Relaxed crystal structures

Ba(N3)2 (Fddd), relaxed in HSE06:
{"group": "Fddd", "origin": 1, "cell": {"a": 12.751, "b": 12.12, "c": 6.37}, "sites": [["Ba", "8a", 0, 0, 0], ["N", "16e", 0.3745, 0, 0], ["N", "32h", 0.375, 0.061, 0.1413]]}

Si12AsN15 (P3), relaxed in HSE06:
{"group": "P3", "cell": {"a": 7.876, "c": 5.619}, "sites": [["Si", "3d", 0.0529, 0.4973, 0.67], ["Si", "3d", 0.5172, 0.0881, 0.1671], ["Si", "3d", 0.2529, 0.1711, 0.459], ["Si", "3d", 0.1649, 0.2526, 0.9606], ["N", "3d", 0.6685, 0.5912, 0.4435], ["N", "3d", 0.6124, 0.6543, 0.9438], ["N", "3d", 0.3151, 0.3121, 0.7134], ["N", "3d", 0.3185, 0.3153, 0.204], ["As", "1b", "1/3", "2/3", 0.4676], ["N", "1c", "2/3", "1/3", 0.0942], ["N", "1a", 0, 0, 0.4592], ["N", "1a", 0, 0, 0.9624]]}

BaAs2N4 (I422), relaxed in HSE06:
{"group": "I422", "cell": {"a": 6.903, "c": 5.027}, "sites": [["Ba", "2a", 0, 0, 0], ["As", "4c", 0, 0.5, 0], ["N", "8j", 0.1345, 0.6345, 0.25]]}

SbSi3N3 (P63mc), relaxed in HSE06:
{"group": "P6_3mc", "cell": {"a": 7.095, "c": 4.795}, "sites": [["Si", "6c", 0.1387, 0.2774, 0], ["N", "6c", 0.1279, 0.2558, 0.3617], ["Sb", "2b", "1/3", "2/3", 0.7872]]}

Si3AsN3 (P63mc), relaxed in HSE06:
{"group": "P6_3mc", "cell": {"a": 6.69, "c": 4.814}, "sites": [["Si", "6c", 0.1461, 0.2922, 0], ["N", "6c", 0.1354, 0.2708, 0.3601], ["As", "2b", "1/3", "2/3", 0.8105]]}

SbSi6N7 (P31c), relaxed in HSE06:
{"group": "P31c", "cell": {"a": 8.119, "c": 5.638}, "sites": [["Si", "6c", 0.0482, 0.4959, 0.675], ["Si", "6c", 0.2504, 0.1683, 0.459], ["N", "6c", 0.6714, 0.5954, 0.4472], ["N", "6c", 0.3135, 0.3097, 0.7109], ["Sb", "2b", "1/3", "2/3", 0.4345], ["N", "2a", 0, 0, 0.4601]]}

Ge6AsN7 (P31c), relaxed in HSE06:
{"group": "P31c", "cell": {"a": 8.434, "c": 5.935}, "sites": [["Ge", "6c", 0.0645, 0.5037, 0.672], ["Ge", "6c", 0.2522, 0.1689, 0.4668], ["N", "6c", 0.6665, 0.5962, 0.4474], ["N", "6c", 0.3209, 0.3125, 0.7204], ["As", "2b", "1/3", "2/3", 0.4604], ["N", "2a", 0, 0, 0.4687]]}

Ge18AsN23 (Pm), relaxed in HSE06:
{"group": "Pm", "cell": {"a": 8.102, "b": 9.318, "c": 8.204, "beta": 121.71}, "sites": [["Ge", "1a", 0.168, 0, 0.414], ["Ge", "1a", 0.6256, 0, 0.7615], ["Ge", "1a", 0.2668, 0, 0.8185], ["As", "1a", 0.1951, 0, 0.151], ["N", "1a", 0.7225, 0, 0.0227], ["N", "1a", 0.9972, 0, 0.6533], ["N", "1a", 0.3626, 0, 0.6606], ["Ge", "2c", 0.8504, 0.167, 0.5818], ["Ge", "2c", 0.4154, 0.178, 0.2035], ["Ge", "2c", 0.7739, 0.169, 0.1607], ["N", "2c", 0.697, 0.1655, 0.6897], ["N", "2c", 0.3462, 0.1733, 0.948], ["N", "2c", 0.0351, 0.1747, 0.3448], ["N", "2c", 0.6782, 0.1666, 0.3209], ["Ge", "2c", 0.1879, 0.3342, 0.3864], ["Ge", "2c", 0.6217, 0.3334, 0.7551], ["Ge", "2c", 0.2603, 0.3356, 0.8018], ["N", "2c", 0.3336, 0.3386, 0.2705], ["N", "2c", 0.7192, 0.3335, 0.0162], ["N", "2c", 0.9924, 0.3341, 0.6591], ["N", "2c", 0.3583, 0.336, 0.6452], ["Ge", "1b", 0.8476, 0.5, 0.5804], ["Ge", "1b", 0.4156, 0.5, 0.2076], ["Ge", "1b", 0.7798, 0.5, 0.1587], ["N", "1b", 0.6978, 0.5, 0.69], ["N", "1b", 0.3309, 0.5, 0.9487], ["N", "1b", 0.045, 0.5, 0.319], ["N", "1b", 0.6811, 0.5, 0.3171]]}

Ge3Si3AsN7 (P31c), relaxed in HSE06:
{"group": "P31c", "cell": {"a": 8.163, "c": 5.77}, "sites": [["Ge", "6c", 0.0634, 0.5029, 0.672], ["Si", "6c", 0.2464, 0.1672, 0.4642], ["N", "6c", 0.6781, 0.5988, 0.4508], ["N", "6c", 0.3064, 0.303, 0.7157], ["As", "2b", "1/3", "2/3", 0.444], ["N", "2a", 0, 0, 0.4653]]}
